Relaxed crystal structures

YPd5Al2 (I4/mmm), relaxed in r2SCAN:
{"group": "I4/mmm", "cell": {"a": 4.111, "c": 14.867}, "sites": [["Y", "2a", 0, 0, 0], ["Pd", "2b", 0, 0, 0.5], ["Pd", "8g", 0, 0.5, 0.1448], ["Al", "4e", 0, 0, 0.2533]]}

Pt5Al2B (Cmmm), relaxed in PBE:
{"group": "Cmmm", "cell": {"a": 8.483, "b": 7.443, "c": 3.578}, "sites": [["Pt", "2a", 0, 0, 0], ["Pt", "4e", 0.25, 0.25, 0], ["Pt", "4j", 0, 0.3177, 0.5], ["B", "2b", 0.5, 0, 0], ["Al", "4h", 0.2214, 0, 0.5]]}

Pt5Al2B (I-42m), relaxed in r2SCAN:
{"group": "I-42m", "cell": {"a": 5.326, "c": 8.081}, "sites": [["Pt", "2a", 0, 0, 0], ["Pt", "8i", 0.183, 0.183, 0.3039], ["Al", "4c", 0, 0.5, 0], ["B", "2b", 0, 0, 0.5]]}

Pt2Cu7Al7 (C2/m), relaxed in r2SCAN:
{"group": "C2/m", "cell": {"a": 7.234, "b": 12.326, "c": 5.051, "beta": 90.59}, "sites": [["Pt", "4i", 0.3215, 0, 0.1682], ["Cu", "8j", 0.834, 0.1649, 0.1626], ["Cu", "4g", 0, 0.3256, 0], ["Cu", "2c", 0, 0, 0.5], ["Al", "4i", 0.348, 0, 0.6633], ["Al", "8j", 0.8311, 0.1746, 0.6617], ["Al", "2a", 0, 0, 0]]}

Ir2Pt3Al2P (P-42m), relaxed in r2SCAN:
{"group": "P-42m", "cell": {"a": 5.516, "c": 7.674}, "sites": [["Pt", "1a", 0, 0, 0], ["Pt", "1b", 0.5, 0.5, 0.5], ["Ir", "4n", 0.2144, 0.2144, 0.2972], ["Pt", "4n", 0.7164, 0.7164, 0.7908], ["Al", "2e", 0.5, 0, 0], ["Al", "2f", 0.5, 0, 0.5], ["P", "1c", 0, 0, 0.5], ["P", "1d", 0.5, 0.5, 0]]}

IrPt4Al2Si (Pbam), relaxed in r2SCAN:
{"group": "Pbam", "cell": {"a": 5.419, "b": 10.555, "c": 3.982}, "sites": [["Ir", "2a", 0, 0, 0], ["Pt", "4g", 0.0935, 0.2756, 0], ["Pt", "4h", 0.1907, 0.6026, 0.5], ["Si", "2c", 0, 0.5, 0], ["Al", "4h", 0.1535, 0.8591, 0.5]]}

Ir2Pt3Al2P (P-42m), relaxed in PBE:
{"group": "P-42m", "cell": {"a": 5.555, "c": 7.711}, "sites": [["Pt", "1a", 0, 0, 0], ["Pt", "1b", 0.5, 0.5, 0.5], ["Ir", "4n", 0.2153, 0.2153, 0.2962], ["Pt", "4n", 0.7173, 0.7173, 0.7893], ["Al", "2e", 0.5, 0, 0], ["Al", "2f", 0.5, 0, 0.5], ["P", "1c", 0, 0, 0.5], ["P", "1d", 0.5, 0.5, 0]]}

YPt5Al2 (I4/mmm), relaxed in r2SCAN:
{"group": "I4/mmm", "cell": {"a": 4.095, "c": 15.063}, "sites": [["Y", "2a", 0, 0, 0], ["Pt", "2b", 0, 0, 0.5], ["Pt", "8g", 0, 0.5, 0.1442], ["Al", "4e", 0, 0, 0.2521]]}
